Relaxed point defects in La2Cu6TaTi7O24 (R-3)

Each is one defect in a periodic cell, named by the atoms that it adds and removes. Nearby atoms may have rearranged, and its site needn't be the most stable one. Unless it was free, the lattice is the bulk crystal's, which may come from another functional.

One O vacancy (Cu12La4O47Ta2Ti14, net moment 4 μB), relaxed in r2SCAN:
79
Lattice="5.2955 -9.1721 0 5.2955 9.1721 0 0 -30.5737 8.6748" pbc="T T T"
Ta 5.288 -9.174 0.006
Ti 2.652 -4.588 0.01
O 4.333 5.421 0.465
O 2.544 -6.481 0.6
O 3.716 1.02 0.607
O 4.315 -4.312 1.013
O 6.873 -3.298 0.986
O 4.706 -1.607 1.022
La 5.305 2.999 1.016
Cu 5.272 -6.084 1.14
Cu 2.686 -1.579 1.122
Cu 7.881 -1.547 1.11
O 5.923 -10.65 1.22
O 3.712 -8.997 1.183
O 6.25 -7.905 1.181
O 8.065 -5.777 1.563
O 1.531 -4.064 1.598
O 6.279 0.688 1.576
Ti 5.141 -12.296 1.934
Ti 2.648 -7.642 2.172
Ti 7.933 -7.628 2.173
Ti 5.293 -3.069 2.172
O 3.794 -11.218 2.756
O 7.783 -9.573 2.779
O 4.331 -6.843 2.779
O 4.67 -13.803 3.11
Cu 5.386 -18.368 3.2
O 4.339 -16.545 3.156
O 6.88 -15.471 3.159
Cu 2.609 -13.748 3.237
Cu 7.945 -13.685 3.249
O 1.026 -11.015 3.343
La 5.287 -9.147 3.309
O 5.889 -4.539 3.344
O 9.014 -11.976 3.364
O 6.877 -7.159 3.748
O 2.768 -8.842 3.767
Ta 5.293 -15.273 4.329
Ti 10.583 -15.287 4.34
Ti 7.955 -19.887 4.35
Ti 2.874 -19.709 4.414
O 3.715 -23.42 4.922
O 7.845 -21.775 4.943
O 4.447 -18.971 4.89
O 4.704 -26.077 5.345
O 9.747 -19.68 5.25
O 1.591 -18.591 5.306
La 5.336 -21.439 5.377
Cu 7.986 -16.831 5.434
Cu 5.332 -12.186 5.424
Cu 2.602 -16.818 5.46
O 5.934 -16.721 5.524
O 3.723 -15.096 5.522
O 6.236 -13.932 5.472
O 6.269 -23.777 5.903
O 2.779 -21.013 5.883
O 6.909 -19.384 5.933
Ti 5.306 -27.537 6.509
Ti 2.646 -22.918 6.503
Ti 7.956 -22.933 6.516
Ti 5.344 -18.325 6.563
O 9.047 -26.495 7.096
O 2.512 -24.801 7.075
O 4.294 -31.305 7.163
Cu 5.311 -24.523 7.479
O 4.334 -22.665 7.485
O 6.873 -21.608 7.508
O 4.685 -19.94 7.486
Cu 2.707 -29.066 7.576
Cu 7.906 -29.034 7.574
La 5.281 -33.612 7.651
O 5.887 -29.007 7.683
O 3.722 -27.332 7.65
O 6.286 -26.316 7.664
O 6.246 -36.024 8.108
O 2.746 -33.3 8.103
O 6.867 -31.615 8.073
Ti 2.591 -26.034 8.637
Ti 5.285 -30.592 8.672
